Relaxed surfaces of ScTa40Sb8Se8 (C2)

Miller indices refer to the conventional cell with roughly a = 13.6 Å, b = 13.6 Å, c = 12.7 Å, beta = 94.8°. A slab's termination, or an adsorbate's site, needn't be the most stable one. Unless it was free, the lattice is the bulk crystal's, which may come from another functional.

A (110) slab (16 Sb, 2 Sc, 16 Se and 80 Ta atoms), relaxed in r2SCAN with the first 57 atoms held:
114
Lattice="9.6148 0 0 -0.6795 12.7961 0 0 0 32.1736" pbc="T T F"
Sc 0 0 12.15
Se 1.769 2.067 12.253
Se 6.553 2.061 12.252
Ta 4.159 3.203 12.311
Ta 8.948 3.231 12.314
Ta 1.74 4.825 12.398
Ta 6.531 4.832 12.398
Ta 4.136 6.388 12.481
Ta 8.943 6.38 12.482
Ta 1.743 8.005 12.563
Ta 6.527 8.007 12.563
Ta 8.943 9.531 12.644
Ta 4.134 9.6 12.644
Sb 1.731 11.17 12.749
Sb 6.54 11.156 12.749
Sb 4.14 1.505 14.62
Sb 8.929 1.477 14.627
Ta 1.733 3.063 14.719
Ta 6.546 3.069 14.709
Ta 4.134 4.641 14.798
Ta 8.948 4.626 14.807
Ta 1.738 6.251 14.882
Ta 6.537 6.253 14.884
Ta 4.135 7.817 14.962
Ta 8.944 7.801 14.973
Ta 1.729 9.438 15.044
Ta 6.543 9.437 15.044
Se 4.135 10.581 15.122
Se 8.943 10.573 15.098
Se 1.741 1.784 17.051
Se 6.529 1.796 17.053
Ta 4.139 2.934 17.111
Ta 8.951 2.906 17.113
Ta 1.732 4.556 17.199
Ta 6.542 4.561 17.199
Ta 4.137 6.125 17.281
Ta 8.944 6.118 17.281
Ta 1.739 7.736 17.369
Ta 6.537 7.737 17.37
Ta 4.137 9.316 17.449
Ta 8.945 9.304 17.428
Sb 1.73 10.876 17.531
Sb 6.549 10.873 17.53
Sb 4.139 1.247 19.432
Sb 8.93 1.207 19.428
Ta 1.731 2.807 19.506
Ta 6.546 2.812 19.516
Ta 4.134 4.387 19.59
Ta 8.948 4.374 19.585
Ta 1.736 5.998 19.678
Ta 6.538 6 19.677
Ta 4.135 7.566 19.766
Ta 8.944 7.553 19.757
Ta 1.738 9.188 19.853
Ta 6.533 9.187 19.851
Se 4.136 10.339 19.904
Se 8.942 10.313 19.875
Se 1.734 2.695 6.959
Se 6.537 2.706 6.956
Sb 1.741 10.83 7.143
Sb 6.549 10.832 7.142
Ta 4.133 3.591 7.62
Ta 8.947 3.571 7.641
Ta 1.729 5.154 7.761
Ta 6.543 5.159 7.762
Ta 4.136 6.615 7.89
Ta 8.946 6.606 7.887
Ta 1.738 8.127 7.934
Ta 6.542 8.127 7.931
Ta 4.144 9.629 7.948
Ta 8.951 9.627 7.928
Sb 4.134 1.746 9.753
Sb 8.924 1.694 9.768
Ta 1.727 3.267 9.861
Ta 6.539 3.277 9.872
Ta 4.134 4.872 10.035
Ta 8.944 4.859 10.037
Ta 1.739 6.501 10.185
Ta 6.536 6.504 10.183
Ta 4.138 8.086 10.231
Ta 8.947 8.078 10.219
Ta 1.745 9.744 10.199
Ta 6.538 9.739 10.197
Se 4.143 10.903 10.234
Se 8.952 10.889 10.2
Se 1.786 1.491 21.87
Se 6.561 1.492 21.876
Ta 8.955 2.662 21.919
Ta 1.746 4.295 21.922
Ta 6.531 4.303 21.922
Sc 8.841 12.307 21.923
Ta 4.166 2.634 21.979
Ta 4.134 5.87 21.973
Ta 8.942 5.857 21.987
Ta 1.734 7.495 22.122
Ta 6.527 7.496 22.122
Ta 8.93 9.038 22.309
Ta 4.115 9.11 22.3
Sb 1.702 10.646 22.452
Sb 6.517 10.619 22.46
Ta 1.78 2.7 24.185
Ta 6.534 2.714 24.18
Ta 4.142 4.227 24.232
Ta 8.957 4.164 24.239
Ta 1.735 5.722 24.278
Ta 6.539 5.722 24.28
Ta 4.128 7.191 24.398
Ta 8.94 7.16 24.429
Sb 8.974 1.265 24.59
Ta 1.718 8.743 24.551
Ta 6.535 8.73 24.56
Sb 4.159 1.519 25.032
Se 4.124 9.633 25.231
Se 8.933 9.608 25.244

A (110) slab (16 Sb, 2 Sc, 16 Se and 80 Ta atoms), relaxed in r2SCAN with the first 57 atoms held:
114
Lattice="9.6148 0 0 -0.6795 12.7961 0 0 0 32.2055" pbc="T T F"
Sb 4.14 1.505 12.243
Sb 8.929 1.477 12.25
Ta 1.733 3.063 12.342
Ta 6.546 3.069 12.332
Ta 4.134 4.641 12.421
Ta 8.948 4.626 12.43
Ta 1.738 6.251 12.505
Ta 6.537 6.253 12.507
Ta 4.135 7.817 12.585
Ta 8.944 7.801 12.595
Ta 1.729 9.438 12.667
Ta 6.543 9.437 12.667
Se 4.135 10.581 12.745
Se 8.943 10.573 12.721
Se 1.741 1.784 14.674
Se 6.529 1.796 14.675
Ta 4.139 2.934 14.734
Ta 8.951 2.906 14.735
Ta 1.732 4.556 14.822
Ta 6.542 4.561 14.822
Ta 4.137 6.125 14.904
Ta 8.944 6.118 14.904
Ta 1.739 7.736 14.992
Ta 6.537 7.737 14.992
Ta 4.137 9.316 15.071
Ta 8.945 9.304 15.051
Sb 1.73 10.876 15.154
Sb 6.549 10.873 15.153
Sb 4.139 1.247 17.055
Sb 8.93 1.207 17.051
Ta 1.731 2.807 17.129
Ta 6.546 2.812 17.139
Ta 4.134 4.387 17.213
Ta 8.948 4.374 17.208
Ta 1.736 5.998 17.301
Ta 6.538 6 17.3
Ta 4.135 7.566 17.389
Ta 8.944 7.553 17.38
Ta 1.738 9.188 17.476
Ta 6.533 9.187 17.474
Se 4.136 10.339 17.527
Se 8.942 10.313 17.498
Sc 8.935 12.285 19.374
Se 1.769 1.556 19.477
Se 6.552 1.551 19.476
Ta 4.159 2.693 19.535
Ta 8.948 2.72 19.538
Ta 1.74 4.314 19.622
Ta 6.531 4.321 19.622
Ta 4.136 5.877 19.705
Ta 8.942 5.87 19.706
Ta 1.742 7.494 19.787
Ta 6.527 7.496 19.787
Ta 8.943 9.02 19.868
Ta 4.134 9.089 19.869
Sb 6.54 10.645 19.973
Sb 1.731 10.66 19.973
Sb 4.155 2.41 6.688
Sb 8.969 2.128 7.063
Se 4.137 10.511 7.392
Se 8.942 10.596 7.511
Ta 1.778 3.478 7.676
Ta 6.528 3.494 7.683
Ta 4.143 5.004 7.793
Ta 8.956 4.959 7.781
Ta 1.734 6.505 7.911
Ta 6.546 6.51 7.908
Ta 4.134 7.967 7.935
Ta 8.947 7.983 7.928
Ta 1.766 9.544 7.99
Ta 6.51 9.537 7.982
Sc 8.873 12.767 9.232
Se 1.759 1.999 9.834
Se 6.554 2.02 9.836
Ta 4.154 3.165 9.853
Ta 8.947 3.171 9.917
Ta 1.745 4.808 10.092
Ta 6.529 4.82 10.093
Ta 4.135 6.385 10.213
Ta 8.943 6.384 10.191
Ta 1.742 8.015 10.246
Ta 6.527 8.02 10.246
Ta 8.937 9.576 10.237
Ta 4.125 9.651 10.196
Sb 1.703 11.208 10.303
Sb 6.542 11.197 10.301
Sb 8.929 0.929 21.906
Sb 4.141 0.969 21.914
Ta 1.734 2.496 21.982
Ta 6.543 2.506 21.97
Ta 4.134 4.106 21.972
Ta 8.946 4.091 21.973
Ta 1.738 5.743 21.998
Ta 6.536 5.746 21.999
Ta 4.136 7.324 22.121
Ta 8.945 7.307 22.136
Ta 1.728 8.967 22.326
Ta 6.543 8.961 22.326
Se 4.134 10.119 22.431
Se 8.942 10.099 22.416
Ta 4.134 2.575 24.237
Ta 8.947 2.562 24.225
Ta 1.731 4.144 24.268
Ta 6.544 4.15 24.267
Ta 4.135 5.605 24.292
Ta 8.946 5.6 24.296
Ta 1.737 7.115 24.409
Ta 6.538 7.113 24.413
Ta 4.139 8.614 24.555
Ta 8.946 8.613 24.562
Se 1.734 1.608 24.796
Se 6.536 1.621 24.804
Sb 1.736 9.705 25.499
Sb 6.543 9.703 25.502

A (130) slab (24 Sb, 3 Sc, 24 Se and 120 Ta atoms), relaxed in r2SCAN with the first 67 atoms held:
171
Lattice="12.8141 0 0 1.5296 21.4445 0 0 0 27.8071" pbc="T T F"
Se 3.5 19.721 11.749
Ta 3.481 3.583 11.791
Ta 5.478 8.836 11.831
Se 2.709 9.026 11.76
Ta 4.248 14.308 11.785
Ta 6.255 19.551 11.826
Ta 9.847 3.143 11.945
Ta 6.664 3.367 11.862
Ta 8.652 8.603 11.904
Ta 10.606 13.859 11.935
Ta 7.427 14.087 11.87
Ta 9.431 19.324 11.897
Sb 11.789 8.39 11.978
Sb 12.592 19.101 11.993
Sc 0 0 12.497
Sb 2.045 5.845 12.829
Sb 2.813 16.571 12.818
Ta 6.407 0.149 12.943
Ta 3.261 0.369 12.865
Ta 5.181 5.629 12.898
Ta 7.165 10.871 12.941
Ta 3.957 11.092 12.863
Ta 5.945 16.348 12.907
Se 11.125 5.205 13.037
Ta 8.356 5.399 12.98
Ta 10.346 10.653 12.996
Ta 9.117 16.123 12.977
Ta 11.082 21.371 13.012
Se 11.877 15.92 13.055
Se 2.221 2.591 13.908
Ta 3.731 7.888 13.935
Se 2.977 13.335 13.919
Ta 4.496 18.602 13.946
Ta 4.989 2.413 13.982
Ta 6.917 7.654 14.011
Ta 5.737 13.126 13.979
Ta 7.679 18.373 14.015
Sb 11.303 1.948 14.142
Ta 8.159 2.192 14.056
Ta 10.103 7.423 14.091
Sb 12.041 12.673 14.121
Ta 8.909 12.904 14.058
Ta 10.863 18.158 14.088
Ta 3.488 4.648 15.003
Ta 5.423 9.918 15.041
Sb 2.261 10.155 14.984
Ta 4.24 15.389 15.013
Sb 3.041 20.878 14.983
Ta 6.669 4.441 15.09
Ta 8.598 9.695 15.121
Ta 7.427 15.163 15.09
Ta 9.355 20.41 15.135
Ta 6.184 20.631 15.061
Ta 9.877 4.217 15.161
Se 11.354 9.513 15.161
Ta 10.613 14.937 15.164
Se 12.123 20.223 15.182
Se 2.48 6.861 16.047
Ta 3.228 1.449 16.084
Ta 5.236 6.691 16.124
Ta 3.991 12.168 16.09
Ta 5.988 17.422 16.129
Se 3.219 17.611 16.058
Ta 6.407 1.227 16.169
Ta 8.411 6.465 16.195
Ta 7.174 11.952 16.161
Ta 9.162 17.188 16.203
Sb 10.421 0.213 6.938
Sb 11.381 10.784 7.103
Se 3.069 11.523 7.291
Ta 5.009 0.208 7.747
Ta 4.132 5.604 7.661
Ta 4.908 16.412 7.697
Ta 9.696 5.175 7.83
Ta 6.909 5.34 7.774
Ta 8.685 10.625 7.826
Ta 5.654 10.953 7.804
Ta 10.479 15.938 7.818
Ta 7.703 16.013 7.793
Sb 3.726 18.994 7.761
Ta 9.403 21.35 7.8
Sb 2.734 7.993 7.953
Se 11.139 7.317 8.467
Se 11.935 18.087 8.452
Ta 7.363 13.012 8.649
Ta 9.618 2.16 8.705
Ta 6.625 2.311 8.661
Ta 3.733 2.437 8.677
Ta 8.495 7.499 8.745
Ta 5.492 7.695 8.679
Sc 13.406 12.081 8.674
Ta 10.264 12.904 8.653
Ta 4.366 13.326 8.666
Ta 9.297 18.213 8.743
Ta 6.339 18.41 8.691
Se 2.516 4.725 9.531
Se 3.264 15.538 9.543
Ta 3.875 10.014 9.572
Ta 4.829 20.781 9.621
Sb 11.463 4.071 9.723
Ta 10.363 9.516 9.657
Sb 12.263 14.748 9.69
Ta 11.102 20.261 9.656
Ta 5.264 4.548 9.792
Ta 7.097 9.787 9.811
Ta 6.048 15.284 9.81
Ta 7.904 20.51 9.845
Ta 8.358 4.327 9.883
Ta 9.138 15.064 9.908
Sb 1.767 1.549 10.576
Ta 3.695 6.838 10.671
Se 11.586 11.61 10.75
Sb 2.547 12.31 10.723
Ta 4.51 17.564 10.658
Se 10.849 0.887 10.751
Ta 8.105 1.099 10.815
Ta 4.92 1.343 10.799
Ta 10.156 6.366 10.848
Ta 8.836 11.808 10.804
Ta 5.635 12.049 10.768
Ta 10.975 17.08 10.832
Ta 6.915 6.587 10.879
Ta 7.702 17.303 10.889
Ta 9.611 0.958 16.281
Ta 10.407 11.692 16.275
Sb 11.537 6.271 16.393
Sb 12.247 16.97 16.363
Ta 4.945 3.499 17.139
Ta 6.888 8.761 17.123
Ta 5.762 14.222 17.104
Ta 7.686 19.458 17.075
Ta 8.067 3.252 17.186
Sb 1.788 3.73 17.197
Sc 13.301 8.679 17.153
Ta 3.717 9.019 17.218
Ta 8.841 13.984 17.162
Sb 2.651 14.435 17.239
Ta 4.457 19.657 17.24
Se 10.844 3.067 17.4
Ta 10.042 8.503 17.41
Se 11.631 13.792 17.362
Ta 10.874 19.229 17.389
Ta 4.792 0.194 18.235
Ta 3.478 5.729 18.191
Ta 4.435 16.405 18.202
Ta 7.802 0.059 18.317
Ta 9.66 5.244 18.335
Ta 6.743 5.561 18.307
Ta 8.636 10.841 18.302
Ta 5.626 11.036 18.265
Ta 7.458 16.265 18.301
Ta 10.412 15.924 18.361
Se 2.132 0.359 18.452
Se 2.986 11.233 18.451
Sb 11.514 10.521 18.814
Ta 5.197 7.705 19.03
Sb 12.115 21.189 18.972
Ta 3.435 2.477 19.052
Ta 4.44 13.355 19.141
Ta 6.115 18.648 19.142
Ta 6.41 2.367 19.186
Ta 8.193 7.837 19.245
Ta 7.238 13.193 19.198
Ta 9.016 18.48 19.225
Ta 9.212 2.161 19.266
Ta 10.048 12.963 19.264
Sb 2.296 7.881 19.493
Se 10.48 7.008 19.926
Se 11.308 17.703 19.914
Sb 3.519 18.325 19.922
Se 4.92 4.418 19.989

A (11-1) slab (16 Sb, 2 Sc, 16 Se and 80 Ta atoms), relaxed in r2SCAN with the first 77 atoms held:
114
Lattice="9.6148 0 0 -0.6798 15.5922 0 0 0 33.657" pbc="T T F"
Ta 1.053 14.078 11.775
Ta 5.867 14.076 11.763
Ta 4.137 2.476 11.908
Ta 8.945 2.47 11.913
Ta 1.739 6.473 12.049
Ta 6.533 6.471 12.048
Sb 3.461 12.789 12.656
Sb 8.25 12.771 12.679
Ta 1.732 1.189 12.81
Ta 6.542 1.193 12.808
Ta 4.135 5.142 12.979
Ta 8.944 5.126 12.98
Sb 1.731 9.17 13.11
Sb 6.54 9.159 13.119
Ta 3.459 15.449 13.739
Ta 8.272 15.428 13.758
Ta 1.736 3.851 13.876
Ta 6.539 3.852 13.873
Ta 8.943 7.813 14.037
Ta 4.134 7.868 13.995
Se 1.062 14.506 14.4
Se 5.849 14.516 14.394
Ta 4.134 2.528 14.798
Ta 8.948 2.515 14.802
Ta 1.743 6.561 14.913
Ta 6.527 6.563 14.912
Se 8.943 10.146 15.329
Se 4.135 10.168 15.343
Ta 1.731 1.232 15.705
Ta 6.546 1.242 15.71
Ta 4.136 5.236 15.844
Ta 8.943 5.232 15.849
Ta 1.729 9.219 15.985
Ta 6.543 9.218 15.986
Sb 3.459 15.548 16.607
Sb 8.251 15.515 16.629
Ta 1.74 3.954 16.741
Ta 6.531 3.96 16.737
Ta 4.135 7.891 16.919
Ta 8.944 7.885 16.937
Sb 1.73 11.883 17.06
Sb 6.549 11.88 17.06
Ta 4.159 2.623 17.671
Ta 8.948 2.646 17.657
Ta 1.738 6.608 17.821
Ta 6.537 6.61 17.821
Ta 8.945 10.58 17.946
Ta 4.137 10.603 17.955
Se 1.769 1.692 18.325
Se 6.553 1.687 18.328
Ta 4.134 5.288 18.746
Ta 8.948 5.281 18.762
Ta 1.739 9.309 18.866
Ta 6.537 9.31 18.865
Se 4.136 12.921 19.26
Se 8.942 12.882 19.253
Sc 0 0 19.517
Ta 6.546 3.994 19.643
Ta 1.733 3.995 19.655
Ta 4.137 7.986 19.788
Ta 8.944 7.98 19.793
Ta 1.738 11.983 19.929
Ta 6.533 11.981 19.927
Sb 4.14 2.707 20.536
Sb 8.929 2.689 20.559
Ta 1.732 6.699 20.69
Ta 6.542 6.703 20.687
Ta 8.944 10.636 20.859
Ta 4.135 10.651 20.859
Sb 1.731 14.68 20.99
Sb 6.54 14.669 20.999
Ta 8.951 5.345 21.637
Ta 4.139 5.367 21.619
Ta 1.736 9.361 21.755
Ta 6.538 9.362 21.753
Ta 8.943 13.323 21.917
Ta 4.134 13.378 21.874
Se 4.135 3.922 7.23
Se 8.943 3.905 7.217
Ta 1.731 3.53 8.271
Ta 6.541 3.527 8.271
Sb 1.729 6.231 9.102
Sb 6.544 6.231 9.101
Ta 4.137 2.247 9.192
Ta 8.945 2.246 9.192
Ta 4.137 5.008 10
Ta 8.943 4.992 10.008
Ta 1.729 1.066 10.085
Ta 6.547 1.066 10.083
Ta 1.737 3.763 10.989
Ta 6.537 3.764 10.988
Ta 3.457 15.387 11.022
Ta 8.265 15.394 11.027
Se 4.136 7.36 11.337
Se 8.944 7.384 11.335
Sc 8.946 10.082 12.017
Se 1.739 4.479 22.322
Se 6.535 4.487 22.319
Ta 6.521 12.05 22.645
Ta 1.751 12.051 22.646
Ta 4.138 8.073 22.677
Ta 8.945 8.077 22.679
Ta 4.137 10.792 23.585
Ta 8.945 10.78 23.584
Ta 1.737 6.829 23.658
Ta 6.539 6.831 23.659
Ta 1.738 9.607 24.47
Ta 6.539 9.606 24.47
Sb 4.138 5.611 24.571
Sb 8.945 5.613 24.571
Ta 4.14 8.314 25.387
Ta 8.947 8.311 25.389
Se 1.736 7.924 26.425
Se 6.544 7.925 26.426

A (310) slab (24 Sb, 3 Sc, 24 Se and 120 Ta atoms), relaxed in r2SCAN with the first 61 atoms held:
171
Lattice="12.8141 0 0 0.5099 21.4934 0 0 0 27.7657" pbc="T T F"
Sb 1.511 1.649 11.738
Sb 1.752 12.396 11.739
Ta 3.221 6.969 11.858
Ta 3.488 17.697 11.868
Ta 4.655 1.563 11.982
Ta 4.913 12.3 11.962
Ta 6.407 6.895 12.085
Ta 6.669 17.643 12.085
Ta 7.825 1.49 12.204
Ta 8.088 12.229 12.189
Ta 9.593 6.819 12.311
Ta 9.877 17.565 12.307
Se 10.593 1.415 12.381
Se 10.844 12.152 12.359
Se 1.957 4.862 12.845
Ta 3.221 10.197 12.924
Se 2.221 15.587 12.856
Ta 3.477 20.947 12.937
Ta 4.717 4.784 13.048
Ta 4.989 15.54 13.042
Ta 6.407 10.117 13.156
Ta 6.66 20.865 13.161
Ta 7.889 4.714 13.273
Ta 8.159 15.466 13.264
Ta 9.593 10.042 13.389
Ta 9.843 20.794 13.377
Sb 11.021 4.626 13.496
Sb 11.303 15.388 13.511
Sb 1.535 8.086 13.894
Sb 1.793 18.826 13.885
Ta 2.937 2.672 14.006
Ta 3.261 13.419 14.008
Ta 4.672 8.012 14.108
Sc 12.814 12.904 14.082
Ta 4.925 18.763 14.116
Ta 6.145 2.601 14.23
Ta 6.407 13.349 14.23
Ta 7.846 7.939 14.342
Ta 8.097 18.684 14.338
Ta 9.326 2.515 14.436
Ta 9.553 13.272 14.45
Se 10.615 7.868 14.531
Se 10.857 18.625 14.547
Se 1.689 0.549 14.997
Se 1.97 11.271 15.012
Ta 2.971 5.899 15.081
Ta 3.228 16.642 15.075
Ta 4.458 0.492 15.191
Ta 4.726 11.23 15.194
Ta 6.154 5.826 15.297
Ta 6.407 16.577 15.303
Ta 7.633 0.411 15.421
Ta 7.901 11.151 15.418
Ta 9.337 5.758 15.526
Ta 9.586 16.493 15.525
Sb 10.769 0.342 15.637
Sb 11.063 11.094 15.654
Sb 1.242 3.806 16.028
Sb 1.511 14.552 16.027
Ta 3.221 19.873 16.147
Ta 2.978 9.107 16.157
Sb 2.622 20.797 7.227
Se 10.555 9.644 7.611
Ta 3.957 4.919 7.758
Ta 4.059 15.522 7.82
Se 11.011 20.46 7.753
Ta 5.35 10.166 7.92
Ta 6.723 4.877 8.002
Ta 6.874 15.661 8.023
Ta 5.433 20.844 7.957
Ta 8.157 10.264 8.064
Ta 8.466 20.925 8.135
Ta 9.522 4.769 8.205
Se 2.784 13.233 8.166
Ta 9.682 15.55 8.179
Se 2.505 2.762 8.315
Sb 11.131 13.175 8.61
Sb 11.022 2.408 8.681
Ta 3.802 8.087 8.742
Ta 3.829 18.737 8.727
Ta 5.109 2.688 8.827
Ta 5.328 13.406 8.842
Ta 6.695 7.944 8.895
Ta 6.916 18.709 8.897
Ta 8.12 2.608 9.048
Ta 8.309 13.37 9.034
Ta 9.638 7.789 9.084
Ta 9.916 18.544 9.139
Sc 13.233 21.217 9.186
Sb 1.956 5.977 9.441
Sb 2.12 16.636 9.521
Ta 3.201 0.586 9.633
Ta 3.545 11.239 9.69
Ta 4.988 5.858 9.939
Ta 5.204 16.598 9.949
Ta 6.383 0.437 10.034
Ta 9.841 11.104 10.025
Ta 9.579 0.38 10.083
Ta 6.633 11.199 10.078
Se 10.864 5.734 10.225
Ta 8.069 5.76 10.18
Se 11.106 16.442 10.202
Ta 8.305 16.52 10.179
Se 2.224 9.164 10.589
Se 2.434 19.915 10.681
Ta 3.19 3.743 10.763
Ta 3.446 14.443 10.762
Ta 4.983 9.072 10.947
Ta 5.201 19.829 10.916
Ta 6.415 3.662 11.095
Ta 8.178 9.001 11.118
Ta 6.661 14.418 11.101
Ta 8.426 19.753 11.127
Ta 9.653 3.551 11.195
Sb 11.242 8.934 11.237
Ta 9.875 14.302 11.196
Sb 11.55 19.698 11.27
Ta 4.36 3.684 16.248
Ta 6.154 9.053 16.293
Ta 4.627 14.46 16.264
Ta 6.417 19.807 16.288
Ta 7.579 3.628 16.47
Ta 7.817 14.387 16.507
Ta 9.418 8.985 16.634
Ta 9.64 19.746 16.623
Se 10.336 3.559 16.707
Se 10.554 14.313 16.773
Se 1.696 7.039 17.062
Ta 4.477 6.923 17.245
Ta 4.777 17.683 17.215
Se 1.983 17.752 17.181
Ta 5.894 1.525 17.344
Ta 2.613 1.564 17.293
Ta 6.149 12.242 17.272
Ta 2.92 12.371 17.298
Ta 7.584 6.883 17.413
Ta 7.851 17.612 17.434
Ta 9.133 1.426 17.775
Ta 9.33 12.191 17.782
Sb 10.723 6.771 17.943
Sb 10.938 17.51 17.874
Ta 3.146 15.642 18.24
Ta 2.787 4.869 18.317
Ta 4.749 20.837 18.321
Ta 4.491 10.175 18.357
Ta 5.824 4.711 18.469
Ta 6.096 15.483 18.503
Ta 7.457 10.075 18.565
Ta 7.744 20.797 18.554
Sc 12.255 4.198 18.684
Ta 8.827 4.763 18.682
Sb 1.637 10.338 18.732
Ta 9.096 15.512 18.721
Sb 1.895 20.933 18.698
Se 10.067 10.057 19.086
Se 10.349 20.771 19.088
Ta 4.243 2.509 19.206
Ta 2.909 7.974 19.2
Ta 3.394 18.629 19.212
Ta 5.846 7.802 19.347
Ta 4.556 13.136 19.297
Ta 7.344 2.562 19.435
Ta 6.179 18.559 19.378
Ta 7.426 13.131 19.471
Se 1.685 2.79 19.555
Ta 8.645 7.855 19.574
Ta 8.969 18.566 19.583
Se 2.153 13.809 19.675
Sb 10.097 2.795 20.243
Sb 1.084 6.161 20.244
Sb 9.879 13.62 20.537
